Relaxed crystal structures

Co2V2O7 (P21/c), relaxed in r2SCAN+U:
{"group": "P2_1/c", "cell": {"a": 6.61, "b": 8.365, "c": 9.477, "beta": 100.61}, "sites": [["Co", "4e", 0.1462, 0.1215, 0.4636], ["Co", "4e", 0.3058, 0.1118, 0.1798], ["V", "4e", 0.194, 0.0195, 0.8136], ["V", "4e", 0.3612, 0.7418, 0.031], ["O", "4e", 0.0281, 0.0798, 0.2471], ["O", "4e", 0.1484, 0.6224, 0.9943], ["O", "4e", 0.1727, 0.1305, 0.9596], ["O", "4e", 0.2521, 0.1418, 0.6834], ["O", "4e", 0.3235, 0.6258, 0.6515], ["O", "4e", 0.3922, 0.6305, 0.3769], ["O", "4e", 0.4291, 0.1287, 0.3972]]}

Mn7V5O16 (P-1), relaxed in r2SCAN+U:
{"group": "P-1", "cell": {"a": 6.103, "b": 10.435, "c": 10.547, "alpha": 80.54, "beta": 88.87, "gamma": 72.91}, "sites": [["Mn", "1a", 0, 0, 0], ["Mn", "1b", 0, 0, 0.5], ["Mn", "1d", 0.5, 0, 0], ["Mn", "1h", 0.5, 0.5, 0.5], ["Mn", "2i", 0.0982, 0.3094, 0.533], ["Mn", "2i", 0.1546, 0.1854, 0.2164], ["Mn", "2i", 0.2482, 0.4978, 0.2482], ["Mn", "2i", 0.343, 0.8108, 0.2847], ["Mn", "2i", 0.4045, 0.6864, 0.9708], ["V", "1c", 0, 0.5, 0], ["V", "1f", 0.5, 0, 0.5], ["V", "2i", 0.1272, 0.2505, 0.8723], ["V", "2i", 0.25, 0.5032, 0.7517], ["V", "2i", 0.2553, 0.0008, 0.7526], ["V", "2i", 0.3751, 0.7509, 0.6277], ["O", "2i", 0.03, 0.8786, 0.1942], ["O", "2i", 0.0301, 0.3928, 0.1853], ["O", "2i", 0.082, 0.3793, 0.7033], ["O", "2i", 0.1065, 0.8719, 0.6839], ["O", "2i", 0.1537, 0.6221, 0.0665], ["O", "2i", 0.1895, 0.1261, 0.0414], ["O", "2i", 0.1975, 0.631, 0.581], ["O", "2i", 0.2103, 0.1014, 0.5752], ["O", "2i", 0.288, 0.3876, 0.9265], ["O", "2i", 0.3086, 0.8932, 0.9121], ["O", "2i", 0.3283, 0.8744, 0.4582], ["O", "2i", 0.3536, 0.3615, 0.4271], ["O", "2i", 0.4082, 0.1235, 0.81], ["O", "2i", 0.4176, 0.6279, 0.7961], ["O", "2i", 0.4626, 0.1217, 0.3197], ["O", "2i", 0.4775, 0.6022, 0.3056]]}

HfV3O9 (P21/c), relaxed in r2SCAN+U:
{"group": "P2_1/c", "cell": {"a": 10.139, "b": 8.718, "c": 8.892, "beta": 114.73}, "sites": [["Hf", "4e", 0.2501, 0.0983, 0.2481], ["V", "4e", 0.2596, 0.7322, 0.2983], ["V", "4e", 0.5738, 0.9211, 0.3014], ["V", "4e", 0.9291, 0.9169, 0.2031], ["O", "4e", 0.2817, 0.737, 0.4847], ["O", "4e", 0.3936, 0.9116, 0.2905], ["O", "4e", 0.1099, 0.9089, 0.2153], ["O", "4e", 0.4014, 0.2633, 0.2957], ["O", "4e", 0.0914, 0.2571, 0.1998], ["O", "4e", 0.3975, 0.5799, 0.2881], ["O", "4e", 0.1068, 0.575, 0.2108], ["O", "4e", 0.6961, 0.9129, 0.5006], ["O", "4e", 0.8082, 0.9104, 1.0036]]}

HfV3O9 (Cc), relaxed in r2SCANh:
{"group": "Cc", "cell": {"a": 14.549, "b": 7.129, "c": 10.434, "beta": 126.59}, "sites": [["Hf", "4a", 0, 0.2428, 0], ["V", "4a", 0.128, 0.4064, 0.8176], ["V", "4a", 0.2545, 0.0422, 0.7557], ["V", "4a", 0.3638, 0.3984, 0.6739], ["O", "4a", 0.0267, 0.3517, 0.8431], ["O", "4a", 0.0909, 0.4547, 0.1609], ["O", "4a", 0.1448, 0.0803, 0.1022], ["O", "4a", 0.2028, 0.193, 0.8236], ["O", "4a", 0.2469, 0.491, 0.505], ["O", "4a", 0.324, 0.1713, 0.6946], ["O", "4a", 0.3497, 0.1068, 0.3994], ["O", "4a", 0.4043, 0.4708, 0.3326], ["O", "4a", 0.4694, 0.3782, 0.654]]}

HfV3O9 (P21/c), relaxed in r2SCANh:
{"group": "P2_1/c", "cell": {"a": 10.373, "b": 8.606, "c": 9.521, "beta": 115.75}, "sites": [["Hf", "4e", 0.2496, 0.0919, 0.2451], ["V", "4e", 0.2658, 0.7225, 0.2992], ["V", "4e", 0.5742, 0.9159, 0.3207], ["V", "4e", 0.9326, 0.9111, 0.1901], ["O", "4e", 0.3179, 0.7189, 0.4792], ["O", "4e", 0.389, 0.9049, 0.2791], ["O", "4e", 0.118, 0.8991, 0.2308], ["O", "4e", 0.3904, 0.2566, 0.259], ["O", "4e", 0.1007, 0.2504, 0.23], ["O", "4e", 0.3826, 0.5732, 0.2525], ["O", "4e", 0.1113, 0.5666, 0.2345], ["O", "4e", 0.6731, 0.9084, 0.5143], ["O", "4e", 0.8344, 0.9123, -0.0039]]}
